Relaxed structures: P4/mbm Ta3B2(111) on I-42d CuBS2(110)

2 cells of Ta3B2(111) on 3 of CuBS2(110), with [01-1] along [1-10]; the film is strained by +1.7% and −1.8% in the plane and +0.3% along its normal. The learned potential PET-MAD placed the film on the substrate, for up to three pairs of terminations. DFT then relaxed up to 6 Å on each side of the interface, with the rest of the substrate held and the rest of the film rigid, and the same atoms of each slab alone.

The interface (73 B, 33 Cu, 66 S and 60 Ta atoms), relaxed in r2SCAN+rVV10:
232
Lattice="4.3286 5.5453 0 -12.8204 5.5453 0 0 0 46.08" pbc="T T F"
S -11.05 6.143 7.065
S -5.333 6.143 7.065
S 0.383 6.143 7.065
S -7.014 3.591 7.69
S -1.297 3.591 7.69
S -8.401 9.137 7.69
Cu -3.304 2.559 7.853
Cu -10.408 8.105 7.853
Cu -4.691 8.105 7.853
B -12.401 5.457 7.995
B -6.685 5.457 7.995
B -0.969 5.457 7.995
S -0.821 0.784 9.091
Cu -10.167 5.575 9.092
Cu -4.451 5.575 9.092
Cu 1.266 5.575 9.092
S -7.925 6.33 9.091
S -2.209 6.33 9.091
B -0.667 2.723 9.288
B -7.771 8.269 9.288
B -2.055 8.269 9.288
S -4.555 3.326 9.511
S 1.162 3.326 9.511
S -5.942 8.872 9.511
S -7.405 3.298 10.863
S -1.689 3.298 10.863
S -8.793 8.843 10.863
B -3.548 2.778 11.061
B 2.168 2.778 11.061
Cu -7.101 5.52 11.064
Cu -1.385 5.52 11.064
B -4.936 8.323 11.061
Cu -8.489 11.065 11.064
S -10.733 6.385 11.215
S -5.016 6.385 11.215
S 0.7 6.385 11.215
S -4.326 3.612 12.623
S 1.391 3.612 12.623
S -5.713 9.158 12.623
Cu -6.41 2.773 12.809
Cu -0.694 2.773 12.809
B -9.962 5.545 12.809
B -4.246 5.545 12.809
B 1.47 5.545 12.809
Cu -7.798 8.318 12.809
S -1.002 0.547 12.995
S -8.107 6.092 12.995
S -2.39 6.092 12.995
S -10.965 6.092 14.382
S -5.248 6.092 14.382
S 0.468 6.092 14.382
B 0 0 14.568
Cu -3.552 2.773 14.568
Cu 2.164 2.773 14.568
B -7.104 5.545 14.568
B -1.388 5.545 14.568
Cu -4.94 8.318 14.568
S -7.184 3.612 14.754
S -1.468 3.612 14.754
S -8.572 9.158 14.754
S -0.774 0.84 16.141
S -7.878 6.385 16.141
S -2.161 6.385 16.141
B -6.41 2.773 16.327
B -0.694 2.773 16.327
Cu -9.962 5.545 16.327
Cu -4.246 5.545 16.327
Cu 1.47 5.545 16.327
B -7.798 8.318 16.327
S -4.554 3.319 16.513
S 1.162 3.319 16.513
S -5.942 8.865 16.513
S -7.413 3.319 17.899
S -1.696 3.319 17.899
S -8.8 8.865 17.899
Cu 0 0 18.085
B -3.552 2.773 18.085
B 2.164 2.773 18.085
Cu -7.104 5.545 18.085
Cu -1.388 5.545 18.085
B -4.94 8.318 18.085
S -10.736 6.385 18.271
S -5.019 6.385 18.271
S 0.697 6.385 18.271
S -4.326 3.612 19.658
S 1.391 3.612 19.658
S -5.713 9.158 19.658
Cu -6.41 2.773 19.844
Cu -0.694 2.773 19.844
B -9.962 5.545 19.844
B -4.246 5.545 19.844
B 1.47 5.545 19.844
Cu -7.798 8.318 19.844
S -1.002 0.547 20.03
S -8.107 6.092 20.03
S -2.39 6.092 20.03
Cu -3.38 2.724 21.417
S -10.969 6.071 21.446
S -5.28 6.132 21.415
S 0.505 6.089 21.417
B -7.122 5.528 21.613
B -1.36 5.564 21.6
B 4.302 5.552 21.635
Cu -10.671 8.296 21.578
S -1.392 3.641 21.75
S -7.196 3.604 21.789
Cu -4.99 8.362 21.773
S -8.597 9.161 21.794
S -0.742 0.887 23.241
B -6.168 2.796 23.242
S -7.972 6.367 23.173
S -2.018 6.423 23.2
B -0.6 2.847 23.301
S -4.376 3.428 23.256
Cu -9.992 5.323 23.349
Cu -4.163 5.693 23.317
B -7.869 8.307 23.363
S 1.174 3.454 23.477
Cu 1.43 5.716 23.527
S -6.08 8.71 23.802
B -3.375 2.642 24.549
S -1.731 3.442 24.823
S -6.815 3.423 24.89
S -8.955 8.865 24.937
B 2.106 2.731 24.975
Cu -7.793 5.496 25.221
S -10.813 6.357 25.254
S -4.994 6.13 25.41
S 0.628 6.647 25.43
B -5.752 7.891 25.534
Cu 4.105 5.512 25.605
Cu -2.619 5.597 25.61
Ta 0.569 2.299 26.694
Ta -3.687 7.873 26.69
B 0.567 4.611 27.015
B -8.033 4.714 27.03
Ta -5.758 3.843 27.226
Ta -1.615 3.806 27.347
Ta 2.803 3.785 27.288
Ta -5.893 9.303 27.351
Ta -9.48 6.525 27.471
Ta -0.859 6.537 27.508
Ta 2.09 6.497 27.494
Ta -6.507 6.58 27.478
B -3.725 2.788 28.218
B -7.982 8.308 28.26
Ta -3.672 5.298 28.456
Ta -7.974 10.835 28.489
B -0.406 2.025 28.787
B 1.512 2.006 28.767
B -4.641 7.571 28.78
B -2.704 7.588 28.761
Ta -7.989 4.241 29.22
Ta 0.573 4.234 29.243
B -7.978 6.779 29.386
B 0.596 6.773 29.365
Ta -5.23 3.021 30.074
Ta -2.207 3.008 30.091
Ta -10.14 5.782 30.077
Ta -5.829 5.783 30.076
Ta -1.559 5.786 30.09
Ta 2.735 5.777 30.094
Ta -9.492 8.551 30.091
Ta -6.45 8.552 30.094
B -3.702 4.779 30.835
B -7.957 10.316 30.851
Ta 0.557 1.74 31.035
Ta -3.684 7.297 31.026
B -8.935 4.014 31.415
B -7.057 4.015 31.416
B -0.364 4.009 31.419
B 1.513 4.006 31.423
Ta -7.981 6.261 31.794
Ta 0.591 6.268 31.797
B -3.72 3.243 31.975
B -7.967 8.786 31.98
Ta -1.581 2.245 32.72
Ta -10.758 5.018 32.721
Ta -5.225 5.015 32.722
Ta -2.183 5.018 32.721
Ta 3.35 5.015 32.722
Ta -10.116 7.788 32.721
Ta -5.827 7.79 32.72
Ta -1.541 7.788 32.721
B 0.555 1.234 33.463
B -3.691 6.78 33.463
Ta -8.001 3.763 33.654
Ta 0.573 3.763 33.654
B -8.915 6.015 34.035
B -7.051 6.019 34.035
B -0.341 6.015 34.035
B 1.524 6.019 34.035
Ta -3.723 2.732 34.414
Ta -7.969 8.277 34.414
B -3.703 5.268 34.579
B -7.949 10.814 34.579
Ta -0.966 1.483 35.358
Ta -5.862 4.257 35.359
Ta -1.56 4.26 35.361
Ta 2.713 4.257 35.359
Ta -10.743 7.027 35.358
Ta -5.212 7.028 35.358
Ta -2.168 7.027 35.358
Ta -5.806 9.805 35.361
B 0.567 3.263 36.1
B -3.679 8.809 36.1
Ta -7.986 5.796 36.24
Ta 0.588 5.796 36.24
B -4.676 2.464 36.666
B -2.772 2.459 36.67
B -8.922 8.01 36.666
B -7.018 8.005 36.67
Ta -3.71 4.782 36.911
Ta -7.956 10.327 36.911
B 0.561 1.796 37.233
B -3.685 7.341 37.233
Ta -6.449 3.536 37.986
Ta -0.986 3.538 37.988
Ta 2.126 3.536 37.986
Ta -5.232 9.084 37.988
Ta -1.488 0.692 38.139
Ta -10.23 6.235 38.142
Ta -5.734 6.237 38.139
Ta -1.656 6.235 38.142
B -7.989 5.391 38.532
B 0.586 5.391 38.532
Ta -3.728 2.276 38.769
Ta -7.974 7.821 38.769
B -4.554 4.359 39.048
B -8.8 9.905 39.048
B -2.882 4.365 39.053
B -7.128 9.911 39.053

The strained slab of P4/mbm Ta3B2(111) alone (40 B and 60 Ta atoms), relaxed in r2SCAN+rVV10:
100
Lattice="4.3286 5.5453 0 -12.8204 5.5453 0 0 0 25.6" pbc="T T F"
Ta 0.553 2.427 6.621
Ta -3.693 7.973 6.621
B -8.005 4.775 6.775
B 0.569 4.775 6.775
Ta -5.826 3.825 7.311
Ta -1.623 3.825 7.312
Ta 2.748 3.825 7.311
Ta -5.869 9.37 7.312
Ta -2.252 1.02 7.457
Ta -9.487 6.568 7.46
Ta -6.497 6.565 7.457
Ta -0.913 6.568 7.46
B -3.735 2.79 8.118
B -7.981 8.335 8.118
Ta -12.288 5.337 8.368
Ta -3.713 5.337 8.368
B -0.399 2.079 8.681
B 1.496 2.074 8.684
B -4.645 7.624 8.681
B -2.75 7.62 8.684
Ta -8.009 4.298 9.129
Ta 0.566 4.298 9.129
B -7.988 6.817 9.284
B 0.586 6.817 9.284
Ta -5.243 3.054 10.005
Ta -2.219 3.054 10.004
Ta -10.146 5.828 10.005
Ta -5.846 5.827 10.004
Ta -1.572 5.828 10.005
Ta 2.728 5.827 10.004
Ta -9.489 8.6 10.005
Ta -6.465 8.6 10.004
B -3.717 4.813 10.763
B -7.963 10.359 10.763
Ta 0.548 1.802 10.939
Ta -3.698 7.347 10.939
B -8.946 4.054 11.332
B -7.073 4.053 11.334
B -0.371 4.054 11.332
B 1.501 4.053 11.334
Ta -7.994 6.306 11.715
Ta 0.581 6.306 11.715
B -3.728 3.286 11.899
B -7.974 8.831 11.899
Ta -1.591 2.288 12.635
Ta -10.769 5.061 12.637
Ta -5.235 5.058 12.637
Ta -2.194 5.06 12.637
Ta 3.339 5.058 12.637
Ta -10.126 7.831 12.636
Ta -5.837 7.833 12.635
Ta -1.552 7.831 12.636
B 0.544 1.277 13.379
B -3.702 6.823 13.379
Ta -8.012 3.806 13.569
Ta 0.562 3.806 13.569
B -8.926 6.058 13.95
B -7.062 6.062 13.95
B -0.351 6.058 13.95
B 1.513 6.062 13.95
Ta -3.734 2.775 14.329
Ta -7.98 8.32 14.329
B -3.714 5.311 14.494
B -7.96 10.857 14.494
Ta -0.977 1.526 15.273
Ta -5.873 4.3 15.275
Ta -1.571 4.303 15.276
Ta 2.702 4.3 15.275
Ta -10.754 7.07 15.273
Ta -5.223 7.071 15.273
Ta -2.179 7.07 15.273
Ta -5.817 9.848 15.276
B 0.557 3.306 16.015
B -3.689 8.852 16.015
Ta -7.997 5.839 16.155
Ta 0.578 5.839 16.155
B -4.687 2.507 16.581
B -2.783 2.502 16.585
B -7.029 8.048 16.585
B -8.933 8.053 16.581
Ta -3.721 4.824 16.826
Ta -7.967 10.37 16.826
B 0.55 1.839 17.148
B -3.695 7.384 17.148
Ta -6.459 3.579 17.901
Ta -0.997 3.581 17.904
Ta 2.115 3.579 17.901
Ta -5.243 9.127 17.904
Ta -1.499 0.735 18.054
Ta -10.241 6.278 18.057
Ta -5.745 6.28 18.054
Ta -1.667 6.278 18.057
B -7.999 5.434 18.448
B 0.575 5.434 18.448
Ta -3.739 2.319 18.684
Ta -7.985 7.864 18.684
B -4.565 4.402 18.963
B -2.893 4.408 18.968
B -8.811 9.948 18.963
B -7.138 9.954 18.968

The interface (73 B, 33 Cu, 66 S and 60 Ta atoms), relaxed in r2SCAN+rVV10:
232
Lattice="4.3286 5.5453 0 -12.8204 5.5453 0 0 0 46.08" pbc="T T F"
S -11.05 6.143 7.034
S -5.333 6.143 7.034
S 0.383 6.143 7.034
S -7.014 3.591 7.659
S -1.297 3.591 7.659
S -8.401 9.137 7.659
Cu -3.304 2.559 7.822
Cu -10.408 8.105 7.822
Cu -4.691 8.105 7.822
B -12.401 5.457 7.964
B -6.685 5.457 7.964
B -0.969 5.457 7.964
S -0.821 0.784 9.06
Cu -10.167 5.575 9.061
Cu -4.451 5.575 9.061
Cu 1.266 5.575 9.061
S -7.925 6.33 9.06
S -2.209 6.33 9.06
B -0.667 2.723 9.257
B -7.771 8.269 9.257
B -2.055 8.269 9.257
S -4.555 3.326 9.48
S 1.162 3.326 9.48
S -5.942 8.872 9.48
S -7.405 3.298 10.832
S -1.689 3.298 10.832
S -8.793 8.843 10.832
B -3.548 2.778 11.03
B 2.168 2.778 11.03
Cu -7.101 5.52 11.033
Cu -1.385 5.52 11.033
B -4.936 8.323 11.03
Cu -8.489 11.065 11.033
S -10.733 6.385 11.184
S -5.016 6.385 11.184
S 0.7 6.385 11.184
S -4.326 3.612 12.592
S 1.391 3.612 12.592
S -5.713 9.158 12.592
Cu -6.41 2.773 12.778
Cu -0.694 2.773 12.778
B -9.962 5.545 12.778
B -4.246 5.545 12.778
B 1.47 5.545 12.778
Cu -7.798 8.318 12.778
S -1.002 0.547 12.964
S -8.107 6.092 12.964
S -2.39 6.092 12.964
S -10.965 6.092 14.351
S -5.248 6.092 14.351
S 0.468 6.092 14.351
B 0 0 14.537
Cu -3.552 2.773 14.537
Cu 2.164 2.773 14.537
B -7.104 5.545 14.537
B -1.388 5.545 14.537
Cu -4.94 8.318 14.537
S -7.184 3.612 14.723
S -1.468 3.612 14.723
S -8.572 9.158 14.723
S -0.774 0.84 16.11
S -7.878 6.385 16.11
S -2.161 6.385 16.11
B -6.41 2.773 16.296
B -0.694 2.773 16.296
Cu -9.962 5.545 16.296
Cu -4.246 5.545 16.296
Cu 1.47 5.545 16.296
B -7.798 8.318 16.296
S -4.554 3.319 16.482
S 1.162 3.319 16.482
S -5.942 8.865 16.482
S -7.413 3.319 17.868
S -1.696 3.319 17.868
S -8.8 8.865 17.868
Cu 0 0 18.054
B -3.552 2.773 18.054
B 2.164 2.773 18.054
Cu -7.104 5.545 18.054
Cu -1.388 5.545 18.054
B -4.94 8.318 18.054
S -10.736 6.385 18.24
S -5.019 6.385 18.24
S 0.697 6.385 18.24
S -4.326 3.612 19.627
S 1.391 3.612 19.627
S -5.713 9.158 19.627
Cu -6.41 2.773 19.813
Cu -0.694 2.773 19.813
B -9.962 5.545 19.813
B -4.246 5.545 19.813
B 1.47 5.545 19.813
Cu -7.798 8.318 19.813
S -1.002 0.547 19.999
S -8.107 6.092 19.999
S -2.39 6.092 19.999
S -11.015 6.142 21.327
S -5.235 6.088 21.407
S 0.496 6.075 21.423
Cu -3.453 2.758 21.521
B -7.077 5.505 21.54
Cu 2.162 2.793 21.565
B -1.372 5.52 21.568
B 4.285 5.544 21.587
Cu -4.972 8.327 21.649
S -8.586 9.174 21.731
S -7.211 3.561 21.79
S -1.406 3.59 21.792
Cu -9.812 5.465 23.017
S -7.807 6.4 23.062
S -0.747 0.843 23.221
S -2.068 6.269 23.163
B -0.549 2.772 23.343
Cu -4.135 5.407 23.336
B -2.035 8.171 23.318
B -7.807 8.419 23.295
S -4.546 3.227 23.475
S 1.255 3.349 23.533
Cu 1.427 5.652 23.594
S -6.04 8.984 23.634
Cu -7.738 5.082 24.839
S -8.815 8.654 24.937
S -10.722 6.091 25.018
B -10.613 8.055 24.989
S -2.876 8.432 25.013
S -1.347 3.226 25.06
B -4.338 3.966 25.11
S 0.305 6.331 25.612
B -5.885 8.978 25.627
Cu 2.834 6.167 25.665
S -5.981 7.104 25.72
Cu -1.623 5.098 26.495
B -4.373 4.41 26.584
B -10.907 7.182 26.566
Ta -9.356 5.222 26.936
Ta -3.863 6.694 26.864
Ta -2.906 2.568 26.959
Ta 2.545 3.832 26.994
Ta -1.376 7.977 27.038
Ta -7.79 10.707 27.028
Ta -0.085 2.606 27.109
Ta -6.531 5.271 27.176
B -1.348 0.666 27.786
B -7.794 3.414 27.868
Ta -5.851 8.331 28.02
Ta 0.605 5.583 28.061
B -1.416 4.112 28.394
B -1.901 5.957 28.365
B -7.865 6.875 28.372
B -8.287 8.659 28.362
Ta -3.843 4.468 28.786
Ta -10.246 7.218 28.767
B 0.111 1.021 28.924
B -6.288 3.778 28.967
Ta -1.961 2.079 29.661
Ta 0.578 3.371 29.687
Ta 3.119 4.663 29.655
Ta -8.38 4.835 29.688
Ta -5.849 6.144 29.686
Ta -3.304 7.431 29.668
Ta -0.461 7.521 29.664
Ta -6.878 10.293 29.653
B 1.04 5.707 30.426
B -5.388 8.466 30.421
Ta -1.423 5.07 30.601
Ta -7.835 7.84 30.609
B -3.37 3.596 30.998
B -3.826 5.41 31.005
B -9.785 6.366 31.002
B -10.235 8.178 30.997
Ta 0.627 1.165 31.371
Ta -5.784 3.938 31.384
B 2.512 6.08 31.56
B -3.896 8.85 31.564
Ta -1.368 2.868 32.305
Ta 1.164 4.164 32.305
Ta -7.778 5.641 32.305
Ta -5.246 6.936 32.305
Ta -2.41 7.025 32.303
Ta 0.428 7.115 32.305
Ta -8.82 9.797 32.303
Ta -5.982 9.887 32.305
B -0.912 5.199 33.047
B -7.322 7.971 33.047
Ta -3.36 4.567 33.238
Ta -9.77 7.34 33.238
B 0.644 2.134 33.618
B -5.318 3.097 33.619
B -5.766 4.907 33.618
B -11.729 5.87 33.619
Ta -1.327 0.665 33.997
Ta -7.737 3.438 33.997
B 0.558 5.578 34.164
B -5.852 8.351 34.164
Ta -3.317 2.378 34.95
Ta -0.781 3.663 34.932
Ta -9.727 5.151 34.95
Ta -7.191 6.436 34.932
Ta -1.52 6.612 34.932
Ta -7.93 9.385 34.932
Ta 2.057 3.739 34.951
Ta -4.353 6.511 34.951
B -2.861 4.697 35.704
B -9.271 7.47 35.704
Ta -5.327 4.06 35.824
Ta -11.737 6.833 35.824
B -1.317 1.644 36.246
B -7.727 4.417 36.246
B 3.473 5.354 36.247
B -2.937 8.126 36.247
Ta 1.023 5.702 36.513
Ta -5.387 8.474 36.513
B -1.368 5.08 36.838
B -7.778 7.852 36.838
Ta -2.722 3.151 37.616
Ta 0.14 3.228 37.64
Ta -9.132 5.924 37.616
Ta -6.27 6 37.64
Ta -3.465 6.123 37.617
Ta -0.912 7.442 37.635
Ta -9.876 8.896 37.617
Ta -7.323 10.214 37.635
B -4.878 4.175 38.145
B -11.288 6.948 38.145
Ta -0.985 0.753 38.387
Ta -7.395 3.526 38.387
B 1.462 4.93 38.697
B 1.044 6.586 38.694
B -4.948 7.703 38.697
B -5.366 9.359 38.694
Ta -0.798 5.234 39.078
Ta -7.208 8.007 39.078

The strained slab of P4/mbm Ta3B2(111) alone (40 B and 60 Ta atoms), relaxed in r2SCAN+rVV10:
100
Lattice="4.3286 5.5453 0 -12.8204 5.5453 0 0 0 25.6" pbc="T T F"
B -4.466 4.272 6.496
B -10.876 7.045 6.496
Ta -2.894 2.522 6.979
Ta 2.507 3.789 6.981
Ta -9.304 5.295 6.979
Ta -3.903 6.562 6.981
Ta 0 2.519 7.16
Ta -6.41 5.292 7.16
Ta -1.357 7.978 7.161
Ta -7.768 10.751 7.161
B -1.389 0.64 7.715
B -7.799 3.412 7.715
Ta 0.537 5.562 8.056
Ta -5.873 8.335 8.056
B -1.443 4.104 8.337
B -1.891 5.883 8.334
B -7.853 6.877 8.337
B -8.301 8.656 8.334
Ta -3.844 4.432 8.78
Ta -10.254 7.204 8.78
B 0.114 1.025 8.964
B -6.296 3.797 8.964
Ta -1.964 2.059 9.657
Ta 0.574 3.367 9.674
Ta 3.103 4.656 9.656
Ta -8.375 4.831 9.657
Ta -5.837 6.139 9.674
Ta -3.307 7.428 9.656
Ta -0.463 7.509 9.674
Ta -6.873 10.281 9.674
B 1.036 5.692 10.421
B -5.374 8.464 10.421
Ta -1.433 5.053 10.614
Ta -7.843 7.825 10.614
B -3.366 3.589 11.001
B -3.822 5.402 10.999
B -9.776 6.362 11.001
B -10.232 8.175 10.999
Ta 0.627 1.158 11.382
Ta -5.783 3.931 11.382
B 2.511 6.071 11.559
B -3.899 8.843 11.559
Ta -1.367 2.858 12.302
Ta 1.165 4.154 12.302
Ta -7.777 5.63 12.302
Ta -5.245 6.926 12.302
Ta -2.409 7.014 12.3
Ta 0.429 7.104 12.302
Ta -8.819 9.787 12.3
Ta -5.981 9.877 12.302
B -0.91 5.189 13.044
B -7.32 7.961 13.044
Ta -3.359 4.557 13.235
Ta -9.769 7.329 13.235
B 0.645 2.124 13.616
B -5.317 3.087 13.616
B -5.765 4.897 13.616
B -11.727 5.859 13.616
Ta -1.326 0.655 13.994
Ta -7.736 3.428 13.994
B 0.56 5.568 14.161
B -5.85 8.34 14.161
Ta -3.315 2.368 14.947
Ta -0.78 3.653 14.929
Ta 2.059 3.729 14.948
Ta -9.725 5.141 14.947
Ta -7.19 6.426 14.929
Ta -4.352 6.501 14.948
Ta -1.518 6.602 14.929
Ta -7.928 9.375 14.929
B -2.86 4.687 15.701
B -9.27 7.46 15.701
Ta -5.326 4.05 15.821
Ta -11.736 6.823 15.821
B -1.316 1.634 16.243
B -7.726 4.406 16.243
B 3.474 5.343 16.244
B -2.936 8.116 16.244
Ta 1.025 5.691 16.51
Ta -5.386 8.464 16.51
B -1.367 5.069 16.835
B -7.777 7.842 16.835
Ta -2.72 3.141 17.613
Ta 0.142 3.218 17.637
Ta -9.13 5.913 17.613
Ta -6.268 5.99 17.637
Ta -3.464 6.113 17.614
Ta -0.911 7.432 17.632
Ta -9.874 8.885 17.614
Ta -7.321 10.204 17.632
B -4.876 4.165 18.142
B -11.286 6.937 18.142
Ta -0.983 0.743 18.385
Ta -7.394 3.516 18.385
B 1.463 4.92 18.694
B 1.045 6.576 18.692
B -4.947 7.693 18.694
B -5.365 9.349 18.692
Ta -0.796 5.224 19.075
Ta -7.207 7.996 19.075

The interface (73 B, 33 Cu, 66 S and 60 Ta atoms), relaxed in r2SCAN+rVV10:
232
Lattice="4.3286 5.5453 0 -12.8204 5.5453 0 0 0 46.08" pbc="T T F"
S -11.05 6.143 7.138
S -5.333 6.143 7.138
S 0.383 6.143 7.138
S -7.014 3.591 7.763
S -1.297 3.591 7.763
S -8.401 9.137 7.763
Cu -3.304 2.559 7.926
Cu -10.408 8.105 7.926
Cu -4.691 8.105 7.926
B -12.401 5.457 8.068
B -6.685 5.457 8.068
B -0.969 5.457 8.068
S -0.821 0.784 9.165
Cu -10.167 5.575 9.166
Cu -4.451 5.575 9.166
Cu 1.266 5.575 9.166
S -7.925 6.33 9.165
S -2.209 6.33 9.165
B -0.667 2.723 9.361
B -7.771 8.269 9.361
B -2.055 8.269 9.361
S -4.555 3.326 9.585
S 1.162 3.326 9.585
S -5.942 8.872 9.585
S -7.405 3.298 10.937
S -1.689 3.298 10.937
S -8.793 8.843 10.937
B -3.548 2.778 11.134
B 2.168 2.778 11.134
Cu -7.101 5.52 11.137
Cu -1.385 5.52 11.137
B -4.936 8.323 11.134
Cu -8.489 11.065 11.137
S -10.733 6.385 11.288
S -5.016 6.385 11.288
S 0.7 6.385 11.288
S -4.326 3.612 12.697
S 1.391 3.612 12.697
S -5.713 9.158 12.697
Cu -6.41 2.773 12.882
Cu -0.694 2.773 12.882
B -9.962 5.545 12.882
B -4.246 5.545 12.882
B 1.47 5.545 12.882
Cu -7.798 8.318 12.882
S -1.002 0.547 13.068
S -8.107 6.092 13.068
S -2.39 6.092 13.068
S -10.965 6.092 14.455
S -5.248 6.092 14.455
S 0.468 6.092 14.455
B 0 0 14.641
Cu -3.552 2.773 14.641
Cu 2.164 2.773 14.641
B -7.104 5.545 14.641
B -1.388 5.545 14.641
Cu -4.94 8.318 14.641
S -7.184 3.612 14.827
S -1.468 3.612 14.827
S -8.572 9.158 14.827
S -0.774 0.84 16.214
S -7.878 6.385 16.214
S -2.161 6.385 16.214
B -6.41 2.773 16.4
B -0.694 2.773 16.4
Cu -9.962 5.545 16.4
Cu -4.246 5.545 16.4
Cu 1.47 5.545 16.4
B -7.798 8.318 16.4
S -4.554 3.319 16.586
S 1.162 3.319 16.586
S -5.942 8.865 16.586
S -7.413 3.319 17.973
S -1.696 3.319 17.973
S -8.8 8.865 17.973
Cu 0 0 18.159
B -3.552 2.773 18.159
B 2.164 2.773 18.159
Cu -7.104 5.545 18.159
Cu -1.388 5.545 18.159
B -4.94 8.318 18.159
S -10.736 6.385 18.345
S -5.019 6.385 18.345
S 0.697 6.385 18.345
S -4.326 3.612 19.731
S 1.391 3.612 19.731
S -5.713 9.158 19.731
Cu -6.41 2.773 19.917
Cu -0.694 2.773 19.917
B -9.962 5.545 19.917
B -4.246 5.545 19.917
B 1.47 5.545 19.917
Cu -7.798 8.318 19.917
S -1.002 0.547 20.103
S -8.107 6.092 20.103
S -2.39 6.092 20.103
S -10.992 6.113 21.478
S -5.248 6.121 21.473
S 0.466 6.066 21.488
Cu 2.155 2.785 21.698
B -7.09 5.55 21.678
B -1.387 5.508 21.661
B 4.304 5.533 21.67
Cu -4.938 8.343 21.724
Cu -3.706 2.777 21.804
S -8.576 9.156 21.833
S -7.157 3.62 21.892
S -1.523 3.588 21.883
B -5.905 2.677 22.946
S -0.826 0.85 23.222
S -2.01 6.428 23.212
Cu -4.123 5.684 23.339
S -7.861 6.403 23.262
B -0.63 2.77 23.406
Cu -10.001 5.525 23.369
B -7.791 8.349 23.415
Cu 1.401 5.547 23.525
S 1.165 3.312 23.645
S -5.969 8.875 23.662
S -4.513 3.5 23.779
S -8.906 8.967 24.89
S -1.56 3.139 25.103
Cu -8.605 5.691 25.348
Cu 4.009 5.663 25.319
B -5.218 8.15 25.305
B -10.694 8.265 25.308
B -3.552 3.148 25.421
S -7.633 3.403 25.409
S -4.828 6.284 25.374
S 0.082 5.883 25.501
S -10.851 6.363 25.495
Cu -2.594 4.867 26.244
B -1.47 1.714 26.436
B -3.443 1.779 26.45
B -7.734 7.19 26.636
B -6.248 7.851 26.599
Ta -6.642 5.236 26.934
Ta 1.892 5.188 26.928
B 1.834 2.86 27.072
B -2.421 8.245 27.055
Ta -4.53 3.582 27.611
Ta -0.371 3.63 27.559
Ta -8.697 9.117 27.558
Ta -4.636 9.186 27.615
Ta 0.329 0.859 27.746
Ta -9.49 6.372 27.782
Ta -3.99 6.429 27.776
Ta -0.929 6.432 27.767
B -2.446 4.665 28.457
B -6.703 10.183 28.526
Ta -2.455 2.122 28.668
Ta -6.721 7.654 28.788
B -5.78 5.389 29.044
B 0.899 5.384 29.007
B 2.832 5.394 29.017
B -7.681 5.37 29.059
Ta 1.848 3.144 29.377
Ta -6.76 3.155 29.411
B -11.018 6.183 29.629
B -2.442 6.19 29.601
Ta -0.324 1.64 30.327
Ta -9.515 4.398 30.349
Ta -3.955 4.401 30.33
Ta -0.93 4.399 30.321
Ta -0.278 7.174 30.343
Ta -8.21 9.948 30.348
Ta -8.871 7.172 30.373
Ta -4.573 7.171 30.374
B -2.453 2.641 31.089
B -6.712 8.186 31.13
Ta -6.729 5.651 31.287
Ta 1.854 5.658 31.258
B 0.897 3.414 31.646
B -7.67 3.405 31.662
B -5.804 3.406 31.658
B -10.057 8.955 31.656
Ta -11.005 6.698 32.042
Ta -2.431 6.698 32.042
B -2.447 4.168 32.233
B -6.692 9.713 32.233
Ta -3.983 2.403 32.975
Ta -0.941 2.406 32.975
Ta -8.871 5.178 32.975
Ta -4.585 5.176 32.974
Ta -0.296 5.178 32.975
Ta 3.989 5.176 32.974
Ta -8.228 7.949 32.975
Ta -5.187 7.951 32.975
B -6.72 6.187 33.717
B 1.854 6.187 33.717
Ta -6.739 3.653 33.902
Ta 1.835 3.653 33.902
B 0.879 1.395 34.28
B -10.065 6.94 34.28
B -3.367 6.941 34.28
B -1.49 6.94 34.28
Ta -2.443 4.686 34.667
Ta -6.689 10.232 34.667
B -2.463 2.157 34.857
B -6.709 7.702 34.857
Ta -4.596 3.154 35.616
Ta -0.315 3.155 35.616
Ta -8.24 5.933 35.604
Ta -5.204 5.932 35.605
Ta 0.335 5.933 35.604
Ta 3.371 5.932 35.605
Ta -8.842 8.699 35.616
Ta -4.561 8.701 35.616
B -6.733 4.154 36.325
B 1.841 4.154 36.325
Ta -11.001 7.17 36.48
Ta -2.426 7.17 36.48
B -10.066 4.956 36.919
B -3.393 4.962 36.922
B -1.491 4.956 36.919
B -7.639 10.508 36.922
Ta -2.457 2.69 37.256
Ta -6.703 8.236 37.256
B -6.726 5.655 37.488
B 1.849 5.655 37.488
Ta -8.238 3.887 38.164
Ta -5.233 3.886 38.167
Ta 0.337 3.887 38.164
Ta -9.479 9.431 38.167
Ta -0.375 1.129 38.347
Ta -8.812 6.673 38.342
Ta -4.62 6.675 38.347
Ta -0.238 6.673 38.342
B -10.999 7.607 38.839
B -2.425 7.607 38.839
Ta -11.01 5.231 38.979
Ta -2.436 5.231 38.979
